Relaxed structures: RbPdCuF5

One point defect at a time was put into RbPdCuF5: Pd-on-Cu antisite; Pd vacancy. The perfect cell has 32 atoms. Its lattice was held, and the atoms relaxed.

RbPdCuF5 (Imma), spin-polarized, relaxed in r2SCAN:
{"group": "Imma", "cell": {"a": 6.195, "b": 7.293, "c": 10.931}, "sites": [["Cu", "4a", 0, 0, 0], ["F", "4e", 0, 0.25, 0.9429], ["F", "16j", 0.2466, 0.0604, 0.1215], ["Pd", "4c", 0.25, 0.25, 0.25], ["Rb", "4e", 0, 0.25, 0.5828]]}

RbPdCuF5 (Imma), spin-polarized, relaxed in PBEsol (doubtful):
{"group": "Imma", "cell": {"a": 5.959, "b": 7.438, "c": 10.928}, "sites": [["Cu", "4a", 0, 0, 0], ["F", "4e", 0, 0.25, 0.9413], ["F", "16j", 0.2472, 0.0637, 0.1222], ["Pd", "4c", 0.25, 0.25, 0.25], ["Rb", "4e", 0, 0.25, 0.5864]]}

A neutral Pd-on-Cu antisite in RbPdCuF5 (Imma), 32-atom cell, spin-polarized, relaxed in r2SCAN:
32
Lattice="-3.0976 3.6467 -5.4656 3.0976 -3.6467 -5.4656 -6.1951 -7.2935 0" pbc="T T T"
F -1.412 -3.237 -9.592
F -1.615 -0.505 -9.645
Pd -1.549 -1.823 -8.198
F -4.739 -7.742 -6.802
F -4.649 -3.138 -6.768
F -1.482 -3.142 -6.752
F -4.717 -0.41 -6.825
F -1.686 -0.409 -6.805
F 1.618 -3.201 -6.742
Rb -6.218 -5.446 -6.404
Rb 0.015 -5.425 -6.417
F -3.106 -5.305 -6.26
F -3.088 1.814 -6.128
Pd -3.098 -7.293 -5.466
Cu -3.106 -3.58 -5.519
Cu -3.098 0 -5.466
Cu -3.089 3.58 -5.412
F -3.107 -1.814 -4.804
F -3.089 -9.282 -4.671
Rb -0.015 -1.868 -4.514
Rb -6.172 -1.848 -4.528
F -7.741 -4.155 -4.163
F -4.639 -4.13 -4.177
F -1.618 -4.092 -4.189
F -4.713 -6.887 -4.102
F -1.456 -6.844 -4.129
F -1.478 0.41 -4.107
Pd -4.646 -5.47 -2.733
Pd -1.569 -5.436 -2.745
Pd -1.528 1.79 -2.721
F -4.58 -4.054 -1.364
F -4.654 -6.81 -1.289

A neutral Pd-on-Cu antisite in RbPdCuF5 (Imma), 32-atom cell, spin-polarized, relaxed in PBEsol:
32
Lattice="-2.9795 3.719 -5.464 2.9795 -3.719 -5.464 -5.9589 -7.438 0" pbc="T T T"
F -1.451 -3.256 -9.587
F -1.511 -0.496 -9.608
Pd -1.49 -1.86 -8.196
F -4.545 -7.902 -6.83
F -4.488 -3.21 -6.774
F -1.468 -3.223 -6.784
F 1.503 -3.229 -6.784
F -4.467 -0.454 -6.799
F -1.529 -0.463 -6.805
Rb -6.001 -5.551 -6.432
Rb 0.039 -5.541 -6.412
F -2.979 -5.478 -6.206
F -2.978 1.87 -6.134
Pd -2.979 -7.438 -5.464
Cu -2.977 -3.679 -5.476
Cu -2.979 0 -5.464
Cu -2.982 3.679 -5.452
F -2.981 -1.87 -4.794
F -2.979 -9.398 -4.722
Rb -5.917 -1.887 -4.496
Rb -0.039 -1.897 -4.516
F -7.43 -4.228 -4.154
F -4.455 -4.224 -4.155
F -4.556 -6.988 -4.101
F -1.414 -6.974 -4.098
F -1.503 -4.209 -4.144
F -1.492 0.454 -4.129
Pd -4.469 -5.579 -2.732
Pd -1.489 -5.562 -2.721
Pd -1.49 1.843 -2.743
F -4.382 -4.169 -1.363
F -4.484 -6.933 -1.309

A neutral Pd vacancy in RbPdCuF5 (Imma), 32-atom cell, spin-polarized, relaxed in r2SCAN:
{"group": "P-1", "cell": {"a": 7.264, "b": 7.264, "c": 9.569, "alpha": 96.12, "beta": 96.12, "gamma": 97.6}, "sites": [["Cu", "1a", 0, 0, 0], ["Cu", "1h", 0.5, 0.5, 0.5], ["Cu", "2i", 0.2426, 0.2474, 0.7358], ["F", "2i", 0.0115, 0.2152, 0.1984], ["F", "2i", 0.0422, 0.2747, 0.5916], ["F", "2i", 0.0616, 0.1725, 0.869], ["F", "2i", 0.2262, 0.9732, 0.6401], ["F", "2i", 0.2287, 0.5175, 0.8245], ["F", "2i", 0.2296, 0.5089, 0.4095], ["F", "2i", 0.2429, 0.0026, 0.0551], ["F", "2i", 0.4207, 0.2997, 0.5941], ["F", "2i", 0.4474, 0.2429, 0.8619], ["F", "2i", 0.4603, 0.701, 0.6619], ["Pd", "1g", 0, 0.5, 0.5], ["Pd", "2i", 0.2195, 0.7422, 0.729], ["Rb", "2i", 0.2925, 0.9459, 0.3334], ["Rb", "2i", 0.3121, 0.413, 0.106]]}

A neutral Pd vacancy in RbPdCuF5 (Imma), 32-atom cell, spin-polarized, relaxed in PBEsol:
{"group": "P-1", "cell": {"a": 7.25, "b": 7.25, "c": 9.531, "alpha": 98.24, "beta": 98.24, "gamma": 97.81}, "sites": [["Cu", "1a", 0, 0, 0], ["Cu", "1h", 0.5, 0.5, 0.5], ["Cu", "2i", 0.2441, 0.247, 0.7366], ["F", "2i", 0.0085, 0.2246, 0.2007], ["F", "2i", 0.0414, 0.2756, 0.5912], ["F", "2i", 0.0609, 0.1683, 0.8736], ["F", "2i", 0.2219, 0.9712, 0.6431], ["F", "2i", 0.2302, 0.5076, 0.4146], ["F", "2i", 0.2405, 0.5206, 0.8245], ["F", "2i", 0.2445, 0.0071, 0.062], ["F", "2i", 0.4271, 0.3026, 0.5968], ["F", "2i", 0.4513, 0.2433, 0.8689], ["F", "2i", 0.4646, 0.711, 0.6665], ["Pd", "1g", 0, 0.5, 0.5], ["Pd", "2i", 0.2231, 0.742, 0.73], ["Rb", "2i", 0.2867, 0.948, 0.3375], ["Rb", "2i", 0.3121, 0.4154, 0.1085]]}
